Relaxed surfaces of NbRbSe3 (P212121)

Miller indices refer to the conventional cell with roughly a = 9.8 Å, b = 3.8 Å, c = 15.7 Å. A slab's termination, or an adsorbate's site, needn't be the most stable one. Unless it was free, the lattice is the bulk crystal's, which may come from another functional.

A (110) slab (16 Nb, 16 Rb and 48 Se atoms), relaxed in r2SCAN+rVV10 with the first 32 atoms held:
80
Lattice="10.5096 0 0 0 15.2509 0 0 0 29.9334" pbc="T T F"
Se 7.978 0.573 12.437
Se 2.524 7.053 12.363
Se 3.147 11.387 12.588
Nb 3.41 4.909 12.8
Se 4.718 2.303 13.149
Rb 9.802 6.362 13.101
Se 10.406 9.929 13.348
Rb 5.322 13.987 13.395
Nb 1.205 12.534 13.696
Se 1.468 3.761 13.908
Se 7.146 8.198 14.059
Se 2.091 14.678 14.134
Se 7.765 3.864 14.296
Nb 8.103 10.342 14.308
Rb 3.906 8.889 14.824
Se 9.321 12.948 14.9
Se 4.524 5.322 15.033
Rb 9.938 1.264 15.109
Nb 5.742 2.716 15.625
Se 6.079 11.489 15.637
Se 1.243 7.053 15.8
Se 6.698 0.573 15.874
Se 1.867 11.387 16.026
Nb 2.13 4.909 16.237
Rb 8.522 6.362 16.539
Se 3.438 2.303 16.586
Se 9.126 9.929 16.785
Rb 4.042 13.987 16.832
Nb 10.435 12.534 17.134
Se 0.188 3.761 17.345
Se 5.866 8.198 17.497
Se 0.811 14.678 17.571
Rb 6.823 8.789 7.613
Se 8.963 1.48 7.76
Se 6.944 5.036 7.819
Se 4.159 6.896 8.614
Se 8.241 11.591 8.831
Nb 7.83 3.094 8.979
Se 4.46 11.073 9.044
Rb 6.245 14.168 9.168
Rb 0.892 6.67 9.347
Nb 4.956 4.904 9.618
Se 0.999 10.202 9.586
Se 2.846 14.3 9.735
Se 5.749 2.227 9.878
Nb 2.632 11.978 10.236
Se 2.853 3.855 10.407
Se 8.578 8.222 10.475
Nb 9.186 10.543 10.716
Se 9.079 3.839 10.915
Rb 0.672 1.086 11.094
Rb 5.274 8.844 11.319
Se 0.039 12.867 11.538
Se 5.9 5.496 11.741
Nb 7.007 2.701 12.293
Se 7.279 11.54 12.262
Nb 6.837 10.327 17.64
Se 6.565 3.914 17.671
Se 7.944 13.121 18.193
Se 3.295 5.241 18.395
Rb 8.57 1.218 18.615
Rb 2.663 8.712 18.839
Se 4.765 11.464 19.018
Nb 4.658 2.918 19.217
Se 5.266 0.597 19.458
Se 0.481 11.481 19.527
Nb 0.703 4.353 19.698
Se 8.095 9.852 20.056
Se 0.489 6.675 20.199
Se 2.335 2.576 20.347
Nb 8.888 12.53 20.315
Rb 2.442 14.295 20.586
Rb 7.6 6.543 20.765
Se 9.384 3.448 20.889
Nb 6.014 10.72 20.955
Se 5.603 3.965 21.102
Se 9.685 14.522 21.319
Se 6.9 12.662 22.114
Se 4.882 9.106 22.173
Rb 7.021 1.163 22.321

A (110) slab (16 Nb, 16 Rb and 48 Se atoms), relaxed in r2SCAN+rVV10 with the first 28 atoms held:
80
Lattice="10.5096 0 0 0 15.2509 0 0 0 29.5159" pbc="T T F"
Se 3.147 11.387 12.38
Nb 3.41 4.909 12.591
Se 4.718 2.303 12.94
Rb 9.802 6.362 12.893
Se 10.406 9.929 13.139
Rb 5.322 13.987 13.186
Nb 1.205 12.534 13.488
Se 1.468 3.761 13.699
Se 7.146 8.198 13.851
Se 2.091 14.678 13.925
Se 7.765 3.864 14.087
Nb 8.103 10.342 14.1
Rb 3.906 8.889 14.616
Se 9.321 12.948 14.691
Se 4.524 5.322 14.824
Rb 9.938 1.264 14.9
Nb 5.742 2.716 15.416
Se 6.079 11.489 15.428
Se 1.243 7.053 15.591
Se 6.698 0.573 15.665
Se 1.867 11.387 15.817
Nb 2.13 4.909 16.028
Rb 8.522 6.362 16.33
Se 3.438 2.303 16.377
Se 9.126 9.929 16.576
Rb 4.042 13.987 16.623
Nb 10.435 12.534 16.925
Se 0.188 3.761 17.136
Rb 2.225 1.559 7.572
Se 7.183 4.75 7.608
Se 9.31 1.245 7.767
Se 4.418 6.523 8.135
Se 7.618 11.02 8.558
Nb 8.007 2.889 8.85
Rb 1.681 8.288 8.793
Se 0.512 11.435 8.752
Se 4.016 11.02 8.879
Rb 6.634 14.01 9.332
Nb 5.097 4.666 9.397
Se 5.844 2.058 9.654
Se 3.196 14.535 9.867
Nb 2.458 12.263 10.13
Se 2.913 3.757 10.202
Se 9.22 8.318 10.255
Nb 9.101 10.701 10.344
Rb 5.743 8.731 10.641
Se 9.102 3.796 10.787
Rb 0.76 1.144 11.266
Se 10.457 12.964 11.39
Se 5.952 5.399 11.515
Se 2.659 7.055 11.98
Se 7.262 11.556 12.043
Nb 7.019 2.653 12.109
Se 7.992 0.498 12.16
Se 5.852 8.123 17.356
Nb 6.826 10.279 17.407
Se 6.582 3.93 17.473
Se 0.676 14.681 17.536
Se 7.892 13.025 18.001
Se 3.387 5.339 18.126
Rb 2.575 8.769 18.25
Se 4.742 11.422 18.729
Rb 8.101 1.105 18.875
Nb 4.744 3.076 19.172
Se 4.624 0.693 19.261
Se 0.421 11.383 19.314
Nb 0.877 4.637 19.386
Se 0.139 6.91 19.649
Se 8 9.684 19.862
Nb 8.747 12.292 20.119
Rb 7.21 6.384 20.184
Se 9.828 3.395 20.637
Rb 1.654 0.663 20.723
Nb 5.837 10.514 20.666
Se 2.822 3.81 20.764
Se 6.226 3.394 20.958
Se 9.427 14.149 21.381
Se 4.534 8.87 21.749
Rb 1.11 9.185 21.944
Se 6.661 12.376 21.908

A (012) slab (16 Nb, 16 Rb and 48 Se atoms), relaxed in r2SCAN+rVV10 with the first 36 atoms held:
80
Lattice="9.8487 0 0 0 16.9234 0 0 0 30.4617" pbc="T T F"
Nb 3.339 6.363 12.502
Rb 4.51 10.792 12.475
Se 9.611 15.238 12.596
Se 0.238 11.722 12.94
Rb 5.338 16.181 13.033
Nb 6.51 3.592 13.204
Se 2.356 8.338 13.34
Se 1.906 4.585 13.551
Se 6.83 13.134 13.606
Se 7.28 9.381 13.816
Nb 1.586 14.127 13.952
Rb 0.414 1.537 14.124
Se 5.162 5.996 14.217
Se 4.687 2.481 14.561
Rb 9.435 6.926 14.681
Nb 8.263 11.356 14.655
Se 2.569 16.015 14.972
Se 7.943 3.882 15.248
Se 3.018 12.246 15.214
Se 7.493 0.114 15.49
Nb 3.339 4.773 15.807
Rb 4.51 9.202 15.781
Se 9.611 13.648 15.901
Se 0.238 10.132 16.245
Rb 5.338 14.591 16.338
Nb 6.51 2.002 16.509
Se 2.356 6.748 16.646
Se 1.906 2.995 16.856
Se 6.83 11.544 16.911
Se 7.28 7.791 17.121
Nb 1.586 12.537 17.258
Rb 0.414 16.871 17.429
Se 5.162 4.406 17.522
Se 4.687 0.891 17.866
Rb 9.435 5.337 17.986
Nb 8.263 9.766 17.96
Se 5.201 6.272 7.844
Rb 5.222 12.511 8.258
Se 3.203 15.114 8.547
Se 7.28 3.64 8.611
Se 3.212 9.768 8.756
Rb 5.087 0.964 9.388
Nb 3.872 7.601 9.363
Se 0.146 13.62 9.624
Nb 6.236 5.19 10.032
Se 1.999 6.291 10.18
Se 6.631 14.818 10.34
Rb 0.306 3.319 10.402
Se 7.342 11.124 10.375
Nb 1.899 15.166 10.507
Rb 0.182 9.215 10.694
Se 2.062 0.575 11.153
Se 4.564 3.936 11.244
Se 5.392 7.647 11.229
Nb 8.076 13.205 11.301
Se 7.893 5.492 11.852
Se 3.254 13.758 12.036
Se 7.46 1.765 12.057
Se 8.178 2.371 18.426
Se 2.536 14.363 18.405
Se 2.969 10.636 18.609
Nb 3.151 2.923 19.161
Se 0.467 8.482 19.233
Se 9.488 12.193 19.217
Se 6.986 15.553 19.309
Rb 5.107 6.913 19.768
Nb 6.824 0.962 19.954
Se 1.707 1.31 20.122
Se 2.418 5.005 20.087
Rb 5.23 12.81 20.06
Se 6.924 9.838 20.282
Nb 1.312 10.939 20.43
Se 5.07 2.508 20.837
Nb 8.796 8.527 21.098
Rb 0.162 15.165 21.073
Se 8.137 6.361 21.705
Se 8.127 1.015 21.914
Se 2.355 12.488 21.851
Rb 0.297 3.618 22.204
Se 0.277 9.856 22.617

A (011) slab (12 Nb, 12 Rb and 36 Se atoms), relaxed in r2SCAN+rVV10 with the first 24 atoms held:
60
Lattice="9.8487 0 0 0 15.6858 0 0 0 26.3532" pbc="T T F"
Se 2.569 14.917 11.248
Se 2.356 7.069 11.271
Se 7.493 0.34 11.539
Se 7.28 8.188 11.516
Nb 8.263 10.296 11.92
Nb 6.51 2.401 12.138
Se 1.906 3.444 12.267
Se 3.018 11.284 12.279
Se 5.162 4.964 12.621
Se 9.611 12.799 12.655
Rb 9.435 5.972 12.879
Rb 5.338 13.813 12.883
Rb 0.414 0.586 13.47
Rb 4.51 8.428 13.474
Se 4.687 1.6 13.698
Se 0.238 9.435 13.732
Se 7.943 3.115 14.075
Se 6.83 10.955 14.086
Nb 1.586 11.999 14.215
Nb 3.339 4.103 14.433
Se 2.356 6.211 14.837
Se 2.569 14.059 14.814
Se 7.28 7.331 15.082
Se 7.493 15.168 15.105
Se 7.873 11.01 6.881
Se 6.985 2.848 7.09
Se 1.819 4.343 8.756
Se 3.207 12.198 8.791
Rb 5.373 14.962 8.841
Se 5.134 5.961 8.933
Rb 9.439 6.959 8.923
Nb 8.618 11.764 8.933
Se 9.716 13.896 8.958
Nb 6.211 3.812 9.058
Rb 0.243 1.515 9.403
Rb 4.597 9.259 9.463
Se 0.325 10.265 10.072
Se 4.599 2.403 10.194
Se 6.716 11.828 10.473
Se 8.081 3.963 10.603
Nb 3.169 4.937 10.614
Nb 1.779 12.801 10.58
Nb 8.093 9.462 15.739
Nb 6.703 1.598 15.773
Se 3.156 10.436 15.75
Se 1.791 2.571 15.881
Se 9.523 11.996 16.159
Se 5.249 4.134 16.281
Rb 9.521 5.14 16.891
Rb 5.168 12.884 16.95
Nb 1.287 10.587 17.295
Se 4.791 0.503 17.395
Nb 3.693 2.635 17.42
Rb 4.514 7.44 17.43
Se 0.209 8.438 17.42
Rb 0.448 15.123 17.513
Se 8.131 2.202 17.562
Se 6.743 10.057 17.597
Se 2.061 11.552 19.263
Se 2.949 3.389 19.472

A (111) slab (16 Nb, 16 Rb and 48 Se atoms), relaxed in r2SCAN+rVV10 with the first 32 atoms held:
80
Lattice="10.5096 0 0 1.2801 15.6335 0 0 0 29.9019" pbc="T T F"
Se 8.427 8.386 12.393
Se 7.978 0.548 12.487
Nb 7.022 2.694 12.716
Se 5.804 5.366 12.711
Nb 2.485 12.696 12.993
Rb 6.602 14.18 13.018
Nb 9.383 10.423 13.107
Rb 5.186 8.892 13.291
Se 4.718 2.08 13.562
Nb 3.41 4.699 13.794
Se 2.524 6.886 13.839
Se 3.371 14.691 13.89
Se 10.601 12.834 14.258
Rb 9.802 6.049 14.408
Se 1.468 3.335 14.623
Se 7.359 11.25 14.656
Se 7.765 3.35 15.024
Se 3.147 11.064 15.012
Rb 9.938 0.635 15.246
Se 10.406 9.475 15.432
Se 7.146 7.63 15.746
Se 7.978 15.426 15.84
Nb 5.742 1.938 16.069
Se 4.524 4.611 16.064
Nb 1.205 11.94 16.346
Rb 5.322 13.424 16.371
Nb 8.103 9.667 16.461
Rb 3.906 8.136 16.645
Se 3.438 1.324 16.915
Nb 2.13 3.943 17.148
Se 1.243 6.13 17.192
Se 2.091 13.935 17.243
Se 8.712 2.373 7.927
Rb 7.16 15.488 8.079
Se 5.527 12.318 8.211
Se 2.054 12.014 8.278
Se 6.612 5.759 8.706
Se 10.231 9.378 8.683
Se 9.036 12.923 9.144
Rb 6.891 9.456 9.354
Nb 7.628 3.693 9.498
Nb 3.893 13.06 9.73
Nb 10.781 11.319 9.89
Se 4.443 15.36 10.009
Se 4.033 7.553 10.202
Se 5.654 2.585 10.316
Nb 4.767 5.344 10.549
Rb 0.736 6.998 10.771
Se 1.369 13.634 11.035
Rb 0.588 1.388 11.223
Se 2.724 4.134 11.22
Se 8.351 11.934 11.329
Se 8.953 4.109 11.511
Se 4.549 11.764 11.772
Se 1.221 10.232 12.046
Se 9.222 12.251 17.51
Se 10.463 2.672 17.812
Se 5.977 10.528 17.891
Rb 8.391 5.409 18.03
Se 6.521 2.638 18.379
Se 1.783 10.353 18.474
Se 9.386 8.62 18.611
Rb 9.826 15.382 18.64
Se 3.217 3.769 19.347
Nb 10.132 11.149 19.428
Se 6.504 14.653 19.358
Nb 7.218 9.267 19.54
Nb 4.615 1.331 19.625
Rb 3.661 12.901 20.065
Nb 0.58 2.674 20.22
Rb 2.534 7.098 20.205
Se 6.028 7.332 20.265
Se 2.208 0.786 20.489
Se 10.901 12.821 20.934
Se 8.049 10.899 21.131
Se 10.838 4.868 21.176
Se 9.32 1.512 21.277
Rb 7.527 4.439 21.713
Se 5.438 1.906 21.768
Rb 8.273 14.572 22.219
